Relaxed surfaces of Li2Ga2SiTe2S4 (I-42d)

Miller indices refer to the conventional cell with roughly a = 5.9 Å, c = 30.8 Å. A slab's termination, or an adsorbate's site, needn't be the most stable one. Unless it was free, the lattice is the bulk crystal's, which may come from another functional.

A (105) slab (12 Ga, 12 Li, 24 S, 6 Si and 12 Te atoms), relaxed in r2SCAN with the first 27 atoms held:
66
Lattice="6.0039 0 0 -3.0019 21.0214 0 0 0 26.9533" pbc="T T F"
S 1.504 8.835 11.31
Ga 3.002 14.735 11.333
Ga 3.002 10.612 11.416
Te 1.453 12.674 11.375
S 1.504 16.513 11.44
S 1.195 5.151 12.274
Te 1.501 1.125 12.392
Ga 0 20.051 12.467
S -1.195 18.057 12.573
Li 3.002 3.518 12.757
Si 0 16.321 12.951
Li 0 8.103 13.145
S -1.504 14.806 13.113
Te -1.453 10.53 13.477
S 4.5 6.254 13.841
Li 0 12.957 13.808
Si 0 4.739 14.002
Li 3.002 17.542 14.196
S 4.809 3.003 14.38
Ga 0 1.009 14.486
Te 1.501 19.935 14.561
S 1.195 15.909 14.679
S 1.504 4.548 15.514
Ga 3.002 10.448 15.537
Ga 3.002 6.325 15.62
Te 1.453 8.387 15.578
S 1.504 12.226 15.643
Ga 2.492 18.223 7.333
S 1.64 20.621 7.314
S 0.881 8.927 7.902
Te 1.573 5.404 8.225
S 1.851 1.265 8.439
S -1.301 18.967 8.642
Si 0.108 20.53 8.713
Ga 2.682 3.255 8.99
Li 2.773 8.063 9.086
Te -1.877 14.983 9.079
Li -2.875 20.822 9.199
Li -0.459 12.682 9.271
Si -0.001 8.941 9.72
S 4.479 10.502 9.652
Li -0.387 17.1 9.833
Ga -0.055 5.368 10.244
S 4.757 7.294 10.419
Te 4.704 3.097 10.469
S 1.218 20.275 10.572
Te -1.396 17.864 16.515
S 1.239 0.858 16.669
Ga 0.053 15.668 16.655
S -1.21 13.786 16.78
Li 0.024 20.176 16.833
Li -0.307 3.74 16.931
Si 0.018 12.076 17.211
S 4.444 10.572 17.352
Li 2.865 12.706 17.872
Te 4.051 5.805 17.991
Li 0.506 9.457 18.119
Ga 2.681 17.718 18.091
Si 0.001 0.386 18.392
S 4.744 2.105 18.511
S 1.719 19.723 18.609
Ga 2.492 2.046 18.685
Te 1.497 15.642 18.837
S 0.999 11.705 18.994
Te 1.928 4.503 19.181
S 1.488 0.422 19.892
